Relaxed structures: Au3Hf on amorphous HfO2

The learned potential PET-MAD made the oxide and the electrode by melting and quenching. DFT then relaxed the atoms toward forces of 0.1 eV/Å.

A periodic stack of oxide and electrode (Au50Hf58O84), relaxed in r2SCAN:
192
Lattice="10.5 0 0 0 10.5 0 0 0 27.1571" pbc="T T T"
Hf 8.543 5.512 0.011
O 6.545 4.971 0.051
Hf 2.81 2.234 0.165
O 1.605 6.19 0.239
O 4.5 3.369 0.547
Hf 6.612 2.863 0.699
O 4.203 5.803 0.688
O 8.592 3.446 0.758
Hf 6.022 6.967 0.776
O 4.479 8.496 0.786
O 7.061 8.943 0.928
Hf 5.513 10.323 0.906
O 10.042 8.231 1.194
O 10.053 5.502 1.308
O 2.524 0.658 1.488
Hf 0.534 9.997 1.532
O 2.087 8.419 1.582
O 7.77 6.523 1.723
Hf 0.029 3.62 1.803
O 5.622 1.54 1.929
O 2.257 3.351 1.882
O 0.249 1.621 2.144
Hf 0.867 6.775 2.319
Hf 4.028 4.457 2.449
O 9.015 10.203 2.438
O 6.154 4.042 2.558
Hf 8.386 8.274 2.567
O 5.393 7.092 2.797
O 5.315 9.785 2.847
O 2.932 6.109 2.974
Hf 3.728 8.457 2.989
Hf 2.209 1.45 3.38
O 0.738 4.868 3.362
O 9.292 3.327 3.617
O 0.778 10.23 3.589
O 3.88 2.631 3.678
O 9.909 7.519 3.667
Hf 9.446 1.151 3.76
O 7.449 1.584 3.795
Hf 5.4 1.093 4.014
O 3.366 10.38 4.039
Hf 7.311 3.685 4.106
O 1.836 7.81 4.139
O 7.348 8.346 4.296
O 0.797 2.082 4.711
O 4.571 5.203 4.735
O 7.59 5.576 4.806
Hf 5.936 6.837 4.751
Hf 0.394 4.006 5.121
O 4.186 7.948 5.059
Hf 0.395 8.939 5.134
Hf 2.705 6.265 5.243
O 5.959 2.869 5.29
O 9.234 10.467 5.354
O 5.862 10.299 5.543
O 2.355 4.229 5.638
O 0.512 6.05 5.773
O 3.784 1.44 6.008
Hf 4.182 3.38 6.125
Hf 9.034 6.327 6.141
Hf 7.617 9.447 6.089
Hf 3.737 9.931 6.166
O 9.377 8.235 6.306
O 1.829 9.43 6.338
O 9.209 4.1 6.371
O 6.761 7.478 6.559
O 4.405 9.344 7.924
Au 3.434 6.224 8.059
Hf 8.388 3.912 8.22
Au 5.678 4.392 8.326
Hf 6.307 7.05 8.494
Au 6.552 1.718 8.641
Au 7.461 9.681 8.826
Au 8.979 6.527 8.881
Au 3.837 2.405 8.958
Au 10.137 9.169 9.086
Au 1.639 0.71 9.336
Au 9.366 1.567 9.399
Hf 4.629 10.166 9.653
Au 2.215 8.415 9.853
Au 9.956 4.308 10.387
Au 1.864 5.807 10.511
Au 7.125 5.326 10.793
Hf 1.968 3.088 10.869
Au 6.105 8.22 10.96
Hf 7.324 2.599 11.179
Au 4.379 4.677 11.355
Au 8.901 7.644 11.475
Hf 0.338 9.945 11.62
Au 8.058 10.359 11.599
Au 4.549 1.891 11.764
Au 3.088 10.097 12.044
Hf 3.662 7.316 12.053
Au 10.081 2.067 12.265
Au 0.462 4.778 12.923
Au 0.742 7.551 12.917
Au 6.217 6.437 13.196
Au 8.246 4.167 13.384
Au 2.703 3.225 13.542
Au 5.419 9.146 13.517
Au 6.711 1.225 13.571
Hf 5.559 3.804 13.849
Hf 8.045 8.395 13.96
Au 1.174 0.783 14.199
Hf 4.055 0.886 14.497
Au 3.721 5.845 14.492
Au 2.911 8.745 14.536
Au 9.53 6.275 15.108
Au 9.031 0.349 15.171
Hf 10.077 2.991 15.155
Hf 0.343 8.835 15.422
Au 1.429 4.962 15.558
Au 7.379 2.675 15.855
Au 6.862 5.46 15.859
Hf 5.201 7.636 15.983
Au 6.434 10.109 15.986
Au 4.03 3.213 16.114
Au 2.357 0.404 16.715
Au 2.341 7.327 16.834
Au 8.224 8.126 16.783
Au 1.514 3.27 17.744
Au 4.986 1.248 17.814
Au 9.175 3.533 17.909
Au 10.418 0.985 17.958
Au 3.619 5.034 18.149
Hf 0.353 5.894 18.103
Au 0.174 8.775 18.097
Au 3.907 9.148 18.108
Au 7.721 0.974 18.223
Hf 6.244 3.805 18.306
Au 8.118 6.043 18.554
Au 5.498 6.885 18.634
Hf 6.26 9.533 19.364
O 0.946 6.202 19.901
O 6.408 3.512 20.189
Hf 1.104 2.346 20.274
O 2.398 0.974 20.598
O 7.214 8.582 20.854
O 5.449 10.327 21.073
Hf 7.964 6.732 21.176
O 10.041 1.914 21.282
O 1.789 3.833 21.453
Hf 1.192 5.841 21.794
Hf 3.821 0.8 21.88
O 4.412 2.777 21.908
O 6.528 5.729 21.875
Hf 6.22 3.784 22.118
O 9.604 5.808 22.096
O 3.124 5.972 22.4
O 8.747 10.075 22.419
Hf 6.698 9.627 22.63
O 8.124 3.455 22.665
Hf 9.046 1.539 22.916
O 1.124 7.674 22.874
O 3.012 9.61 22.875
O 6.992 1.262 23.043
O 8.143 7.793 23.087
Hf 3.066 3.74 23.187
O 5.322 8.015 23.285
Hf 10.105 8.938 23.442
O 2.748 1.757 23.503
Hf 3.281 7.66 23.499
O 4.991 0.301 23.815
O 4.916 4.388 23.841
Hf 9.271 4.702 23.791
O 1.088 4.771 23.752
O 0.283 0.301 23.917
O 9.931 2.863 24.331
O 7.553 5.357 24.605
Hf 6.798 7.205 24.567
Hf 3.171 0.124 24.738
O 6.925 9.38 24.956
O 8.534 0.827 25.108
Hf 6.425 1.075 25.075
O 2.918 6.176 25.153
O 9.753 8.588 25.274
O 2.902 8.708 25.343
Hf 10.468 1.435 25.623
O 3.036 3.604 25.569
O 9.914 5.351 25.681
O 6.164 2.935 25.778
Hf 1.374 4.93 25.792
Hf 4.887 4.647 25.884
O 5.232 6.812 25.867
O 1.873 0.932 26.05
O 4.46 0.693 26.379
O 7.759 7.308 26.409
Hf 8.412 9.46 26.448
O 0.815 3.141 26.912
Hf 3.118 7.366 26.878
O 9.978 0.157 27.111
O 7.047 0.819 27.1

A periodic stack of oxide and electrode (Au50Hf58O84), relaxed in r2SCAN:
192
Lattice="10.5 0 0 0 10.5 0 0 0 26.8362" pbc="T T T"
Hf 1.336 0.145 0.048
O 5.461 4.001 0.005
O 9.413 7.561 0.006
O 7.296 9.264 0.03
Hf 0.743 3.783 0.079
O 4.611 9.589 0.089
O 8.188 1.243 0.55
Hf 7.626 3.543 0.642
O 7.774 5.545 0.619
Hf 4.48 5.71 0.636
Hf 0.827 7.098 0.68
O 3.043 7.277 0.768
O 5.455 1.532 1.138
Hf 3.705 2.798 1.103
Hf 7.554 7.536 1.056
O 5.559 7.293 1.462
O 0.119 0.025 1.648
O 9.656 3.231 1.615
O 0.541 5.328 1.554
O 2.499 9.973 1.742
O 1.743 3.007 1.76
Hf 4.156 8.834 1.962
O 4.144 4.601 2.238
Hf 9.209 1.287 2.34
O 0.333 7.91 2.442
O 7.291 2.964 2.562
O 8.137 8.194 2.848
O 3.881 2.18 3.029
Hf 5.802 1.532 3.235
Hf 0.519 3.961 3.179
O 5.243 9.91 3.233
O 7.632 0.486 3.324
Hf 1.186 9.591 3.335
O 6.915 5.713 3.832
O 3.117 8.36 3.778
O 1.952 5.372 3.933
O 9.564 2.613 4.017
Hf 9.537 7.158 4.032
O 10.13 0.104 4.059
O 9.545 5.193 4.089
Hf 3.628 3.995 4.173
Hf 7.781 3.961 4.349
O 5.722 3.271 4.393
O 1.774 2.99 4.504
Hf 7.23 9.338 4.545
O 2.374 0.195 4.737
O 0.664 7.968 4.896
O 4.284 5.853 5.033
Hf 2.478 6.888 5.11
O 5.593 0.789 5.257
O 8.094 7.558 5.34
Hf 4.124 9.783 5.345
O 5.638 8.398 5.364
Hf 6.219 6.375 5.511
Hf 9.329 1.184 5.599
O 7.779 2.436 5.787
Hf 2.187 1.77 6.032
O 3.837 3.035 6
O 8.18 10.148 6.006
O 6.761 4.609 6.245
Hf 5.826 2.652 6.419
O 3.203 8.287 6.516
O 0.367 1.613 6.691
O 3.647 0.542 6.991
Au 1.58 5.483 7.52
Au 0.034 7.806 7.544
Hf 2.82 7.806 8.417
Au 8.248 6.213 8.578
Au 8.9 9.763 8.65
Au 6.693 0.842 8.764
Au 5.295 6.099 8.771
Hf 3.893 0.781 8.934
Au 1.179 10.054 8.867
Au 5.238 3.218 9.076
Au 5.345 8.867 9.102
Au 10.405 4.712 9.628
Hf 2.81 4.282 9.672
Au 1.289 2.041 10.043
Au 7.905 3.079 9.973
Hf 10.281 7.643 10.246
Au 7.613 8.438 10.748
Au 3.075 9.488 10.852
Au 2.379 6.631 11.013
Au 9.929 0.196 11.22
Hf 7.696 5.619 11.217
Au 3.779 2.232 11.407
Au 4.884 4.959 11.546
Hf 4.995 7.718 11.703
Hf 9.884 3.113 11.84
Hf 6.393 2.627 12.376
Au 10.182 6.021 12.498
Au 1.915 4.205 12.55
Au 0.91 8.616 12.67
Au 6.234 10.114 12.723
Hf 1.786 0.806 12.763
Hf 8.671 8.729 13.279
Au 8.472 1.131 13.412
Au 6.865 6.71 13.601
Au 3.643 9.135 13.635
Au 8.12 4.151 13.777
Au 4.39 1.415 13.923
Au 4.181 6.256 14.13
Au 0.297 2.419 14.335
Au 1.514 5.979 14.928
Au 5.553 3.737 15.02
Hf 2.711 3.527 15.243
Au 1.5 8.725 15.425
Au 2.381 0.779 15.713
Au 9.575 7.39 15.722
Au 9.058 10.249 15.738
Au 9.801 4.553 15.862
Au 6.985 8.417 15.908
Hf 7.906 2.264 16.039
Hf 4.304 8.487 16.202
Hf 7.187 5.644 16.316
Au 5.299 1.107 16.485
Au 3.849 5.85 16.962
Au 0.223 1.902 17.109
Hf 1.371 7.091 17.731
Au 3.348 2.999 17.817
Au 6.09 3.61 17.897
Au 0.302 9.67 17.889
Au 3.108 9.91 18.138
Au 1.029 4.399 18.279
Au 8.762 3.399 18.441
Au 9.202 6.031 18.357
Au 6.005 7.001 18.426
Au 5.863 9.763 18.437
Au 8.22 0.784 18.521
Hf 8.457 8.559 18.639
O 1.708 7.393 19.65
O 4.293 2.166 20.064
O 1.669 0.28 20.178
O 9.098 8.438 20.499
O 3.567 5.563 20.632
Hf 0.834 9.015 20.646
Hf 1.674 5.608 20.819
O 6.403 3.987 20.93
Hf 2.576 1.765 21.017
O 1.552 3.476 20.965
Hf 5.434 5.78 21.023
O 7.884 1.452 21.073
Hf 5.878 1.871 21.269
O 9.507 3.916 21.386
O 0.575 7.209 21.833
O 5.227 7.671 21.971
O 7.428 6.197 22.093
O 6.204 10.425 22.064
O 2.413 9.132 22.151
Hf 9.128 7.328 22.327
O 4.009 1.13 22.443
Hf 7.88 4.149 22.422
O 10.201 9.721 22.401
Hf 4.473 9.454 22.516
Hf 8.248 0.247 22.567
Hf 0.411 3.43 22.764
O 1.671 5.082 22.834
O 1.578 1.733 22.877
O 5.128 5.28 23.032
O 6.498 2.646 23.056
O 7.868 8.688 23.219
O 9.239 2.131 23.446
O 9.471 5.267 23.461
Hf 6.012 6.873 23.834
Hf 1.106 8.91 23.828
O 3.709 3.616 24.312
O 2.381 7.328 24.288
O 9.943 7.662 24.268
O 5.02 8.753 24.289
Hf 2.981 1.724 24.411
O 7.191 4.89 24.474
Hf 2.432 5.241 24.647
O 7.708 0.252 24.695
Hf 5.684 3.513 24.666
O 2.623 10.122 24.672
O 1.242 3.457 24.808
O 4.957 1.438 25.044
Hf 8.568 8.93 25.23
O 10.224 10.231 25.246
O 7.438 7.181 25.318
Hf 9.103 1.699 25.42
Hf 9.015 5.774 25.354
O 4.549 6.445 25.467
Hf 3.535 8.341 25.684
O 7.129 2.485 25.755
O 0.656 5.736 25.855
O 9.241 3.815 26.028
O 1.474 8.676 26.268
Hf 6.204 0.549 26.385
O 2.773 1.604 26.521
O 0.254 1.802 26.525
O 2.841 4.541 26.732

A periodic stack of oxide and electrode (Au50Hf58O84), relaxed in r2SCAN:
192
Lattice="10.5 0 0 0 10.5 0 0 0 26.6054" pbc="T T T"
Hf 8.891 9.1 0.04
Hf 5.999 1.889 0.097
Hf 8.376 4.579 0.104
O 7.181 8.321 0.114
O 4.695 0.282 0.287
O 2.292 7.814 0.713
O 2.012 0.179 0.846
O 4.699 3.182 0.904
O 10.164 7.749 0.941
O 4.194 5.896 1.005
O 7.676 2.899 1.231
O 7.052 5.655 1.264
O 4.734 8.321 1.316
O 6.87 0.606 1.437
O 2.237 4.16 1.533
O 9.578 4.831 1.714
O 0.041 2.021 1.789
O 9.127 9.782 1.943
Hf 8.654 1.279 2.183
Hf 5.352 10.039 2.271
Hf 3.276 7.16 2.386
Hf 0.566 3.859 2.619
O 4.284 1.222 2.793
Hf 3.955 3.426 2.772
Hf 10.085 8.255 2.993
Hf 2.346 0.462 3.063
Hf 7.645 5.024 3.145
O 1.377 7.146 3.273
O 5.76 4.224 3.421
O 3.539 9.185 3.36
O 2.092 2.469 3.458
O 3.495 5.418 3.541
O 0.701 9.925 3.544
O 8.762 6.762 3.555
O 6.605 9.447 3.62
O 8.861 3.522 3.847
O 8.597 0.902 4.088
O 0.951 4.507 4.471
O 4.093 3.063 4.88
O 6.843 5.872 4.932
O 9.37 8.879 4.923
O 2.465 0.377 5.144
Hf 4.847 5.217 5.179
Hf 1.722 6.365 5.23
O 3.988 7.181 5.266
Hf 7.288 10.17 5.316
O 0.368 1.848 5.542
Hf 8.922 2.437 5.537
Hf 2.096 3.054 5.536
Hf 8.415 7.043 5.622
Hf 3.614 9.143 5.597
Hf 0.422 10.171 5.631
O 5.173 0.013 5.708
O 6.994 1.829 5.77
O 1.7 8.493 5.785
O 10.361 6.532 5.871
O 2.826 4.92 6.137
O 7.198 8.454 6.288
Hf 5.101 1.958 6.354
O 9.018 0.38 6.619
O 5.525 4.073 6.788
O 3.14 2.242 7.157
Au 8.956 4.333 7.57
Au 0.223 6.699 8.131
Hf 8.983 0.367 8.612
Hf 6.377 4.187 8.562
Au 3.886 9.496 8.592
Au 1.121 10.125 8.595
Au 6.639 9.12 8.689
Au 7.813 6.564 8.826
Au 5.94 1.354 8.934
Hf 2.962 1.753 9.039
Au 0.289 2.516 9.015
Au 4.857 6.592 9.539
Au 2.305 4.734 9.831
Hf 2.162 7.582 9.79
Au 8.24 2.747 10.146
Hf 10.061 5.125 10.221
Au 9.653 8.505 10.179
Au 4.665 3.363 10.484
Au 7.611 0.07 11.029
Hf 6.784 7.919 11.165
Au 6.799 5.001 11.358
Au 1.486 9.732 11.406
Au 4.005 0.563 11.496
Au 1.25 2.883 11.637
Au 4.031 8.28 11.819
Hf 4.069 5.522 12.176
Au 1.352 6.284 12.15
Hf 6.394 2.178 12.458
Au 9.465 1.629 12.605
Au 9.196 4.263 12.649
Au 9.019 6.888 12.627
Hf 9.503 9.512 12.811
Au 3.606 2.792 13.085
Au 6.014 9.823 13.167
Au 1.478 0.767 13.714
Au 6.373 7.004 13.761
Au 5.756 4.237 14.237
Au 1.247 8.508 14.2
Au 3.581 7.141 14.524
Hf 0.522 3.23 14.613
Au 8.141 2.893 14.803
Au 0.483 5.932 14.921
Au 3.793 9.907 15.001
Au 8.41 0.22 15.086
Au 5.769 1.411 15.136
Au 3.086 4.554 15.226
Hf 8.234 5.497 15.412
Au 9.016 8.136 15.396
Hf 6.288 8.949 15.92
Au 2.324 1.89 16.161
Hf 0.494 10.257 16.193
Au 5.575 5.988 16.386
Au 9.683 2.232 16.953
Au 6.673 3.36 17.235
Au 2.47 8.725 17.307
Au 1.273 4.189 17.541
Au 4.295 0.604 17.606
Hf 0.317 6.978 17.615
Au 7.184 0.666 17.718
Hf 4.08 3.454 17.77
Au 7.721 7.083 17.803
Au 9.077 4.725 18.019
Au 3.253 6.075 18.089
Au 9.277 9.435 18.088
Au 5.084 8.117 18.166
Hf 9.687 1.306 19.543
O 1.332 0.829 19.629
O 0.453 7.34 19.59
O 4.177 3.222 19.846
Hf 1.175 9.269 19.934
O 5.259 0.671 20.253
Hf 3.249 1.14 20.384
O 7.936 1.957 20.514
O 6.852 4.348 20.532
O 3.191 9.574 20.497
O 7.301 8.504 20.612
Hf 4.12 5.265 20.732
O 9.369 5.288 20.734
Hf 7.478 6.391 20.723
O 5.422 6.797 20.825
Hf 5.359 9.175 20.768
O 10.328 2.596 21.002
Hf 5.913 2.51 21.122
O 10.018 10.29 21.067
O 2.354 5.69 21.358
Hf 0.503 6.404 21.419
Hf 8.604 3.632 21.593
O 1.273 8.294 21.867
O 4.156 1.879 22.147
O 9.118 7.495 22.051
Hf 8.368 9.407 22.105
O 2.095 0.525 22.266
O 4.908 4.356 22.319
O 6.505 10.263 22.273
Hf 0.283 1.391 22.595
O 4.517 8.713 22.624
O 7.587 5.433 22.759
O 6.996 2.77 22.86
Hf 2.643 9.196 23.032
O 1.614 3.059 23.128
O 9.073 0.474 23.32
O 0.047 5.715 23.287
O 9.543 3.06 23.401
O 7.498 8.453 23.818
Hf 3.116 1.916 23.907
Hf 6.074 4.422 23.967
Hf 8.744 6.711 24.019
Hf 5.838 9.6 24.107
O 3.742 10.49 24.436
O 1.036 0.893 24.535
Hf 0.593 4.163 24.548
Hf 8.44 1.815 24.682
O 2.07 8.471 24.832
O 4.571 2.955 24.875
O 9.85 8.204 25.024
O 6.725 0.701 25.065
O 4.836 5.484 25.208
O 7.289 5.878 25.264
O 4.888 8.266 25.334
O 7.165 3.293 25.434
O 1.918 5.48 25.467
O 9.812 5.648 25.606
O 2.083 2.887 25.711
O 9.881 3.059 25.852
Hf 0.879 7.178 25.97
O 9.299 0.618 26.225
Hf 3.493 4.399 26.31
Hf 3.42 9.315 26.327
Hf 0.769 1.457 26.455
Hf 5.786 6.813 26.582
